Relaxed structures from a DFT study of Al vacancy in PtAl (P213)

They can include metastable forms and reference structures, such as a clean host or a free molecule. Learned potentials proposed many of the starting structures, and made any amorphous part.

A periodic cell (Al63Pt64), relaxed in r2SCAN:
127
Lattice="9.7591 9.7591 0 9.7591 0 9.7591 9.7591 -9.7591 0" pbc="T T T"
Pt 10.509 0.748 0.749
Pt 10.516 -9.003 0.757
Al 11.455 -6.553 0.794
Pt 5.635 -4.122 0.754
Pt 10.517 -4.128 0.759
Pt 15.39 -4.131 0.764
Al 6.558 -1.675 0.762
Al 11.439 -1.687 0.765
Al 16.312 -1.688 0.761
Pt 5.632 0.758 0.757
Pt 15.395 0.753 0.757
Al 6.551 3.202 0.775
Al 11.442 3.2 0.755
Al 16.318 3.202 0.756
Pt 10.516 5.635 0.754
Al 11.441 8.082 0.756
Pt 8.999 -6.574 1.68
Pt 13.891 -6.546 1.691
Al 8.084 -4.121 1.676
Pt 4.122 -1.676 1.687
Pt 9.002 -1.687 1.688
Pt 13.881 -1.693 1.691
Pt 18.759 -1.689 1.681
Al 3.208 0.794 1.695
Al 8.073 0.764 1.68
Al 12.96 0.754 1.683
Al 17.842 0.756 1.681
Pt 9.02 3.189 1.671
Pt 13.886 3.193 1.685
Al 8.078 5.638 1.677
Al 12.962 5.645 1.676
Al 12.981 -4.151 1.753
Pt 11.45 -5.63 3.213
Pt 16.361 -5.599 3.187
Al 10.535 -3.21 3.203
Al 15.355 -3.246 3.227
Pt 16.32 -0.765 3.189
Pt 21.199 -0.761 3.187
Pt 6.553 -0.735 3.195
Pt 11.43 -0.741 3.19
Al 10.514 1.682 3.201
Al 15.405 1.676 3.202
Al 20.313 1.695 3.208
Al 5.61 1.752 3.221
Pt 11.444 4.125 3.194
Pt 16.326 4.124 3.194
Al 10.516 6.557 3.203
Al 15.401 6.567 3.199
Pt 12.972 -8.069 4.131
Pt 8.072 -3.195 4.122
Pt 17.826 -3.191 4.127
Al 8.989 -0.758 4.118
Al 13.877 -0.769 4.119
Al 18.76 -0.759 4.116
Pt 8.068 1.69 4.122
Pt 12.954 1.684 4.126
Pt 17.844 1.686 4.121
Al 8.992 4.118 4.118
Al 13.879 4.118 4.119
Al 18.777 4.118 4.109
Pt 12.954 6.566 4.125
Al 13.869 9.017 4.119
Pt 12.947 -3.16 4.161
Pt 15.388 -8.996 5.631
Al 16.273 -6.533 5.596
Pt 15.362 -4.157 5.603
Pt 10.524 -4.129 5.628
Pt 20.273 -4.125 5.638
Al 11.437 -1.682 5.638
Al 16.303 -1.697 5.631
Al 21.195 -1.677 5.639
Pt 10.513 0.756 5.635
Pt 15.397 0.754 5.634
Pt 20.277 0.756 5.631
Al 11.436 3.202 5.645
Al 16.327 3.198 5.641
Al 21.272 3.221 5.609
Pt 15.392 5.631 5.632
Al 16.313 8.083 5.634
Al 12.987 -4.164 6.515
Al 17.823 -4.129 6.543
Pt 13.92 -6.572 6.601
Pt 18.754 -6.57 6.561
Pt 9.003 -1.691 6.56
Pt 13.887 -1.693 6.569
Pt 18.757 -1.696 6.561
Pt 23.64 -1.688 6.565
Al 8.073 0.761 6.552
Al 12.962 0.756 6.557
Al 17.844 0.761 6.558
Al 22.721 0.775 6.55
Pt 13.885 3.193 6.566
Pt 18.785 3.194 6.553
Al 12.959 5.64 6.567
Al 17.844 5.633 6.554
Pt 16.329 -5.633 8.067
Pt 21.206 -5.638 8.084
Al 15.391 -3.217 8.063
Al 20.281 -3.202 8.085
Pt 11.441 -0.76 8.07
Pt 16.321 -0.763 8.064
Pt 21.206 -0.758 8.073
Pt 26.079 -0.757 8.069
Al 10.516 1.68 8.082
Al 15.398 1.675 8.083
Al 20.284 1.679 8.073
Al 25.157 1.677 8.078
Pt 16.324 4.121 8.072
Pt 21.209 4.12 8.068
Al 15.394 6.553 8.083
Al 20.28 6.551 8.072
Pt 17.831 -8.079 9
Al 18.761 -5.644 9
Pt 12.949 -3.199 8.994
Pt 17.824 -3.199 8.997
Pt 22.714 -3.207 9.025
Al 13.875 -0.76 9.001
Al 18.754 -0.765 8.995
Al 23.636 -0.772 9.002
Pt 12.946 1.679 8.998
Pt 17.833 1.687 9.002
Pt 22.709 1.67 9.019
Al 13.878 4.108 9.017
Al 18.762 4.117 8.988
Al 23.638 4.117 8.992
Pt 17.829 6.559 9.002
Al 18.756 8.995 8.996
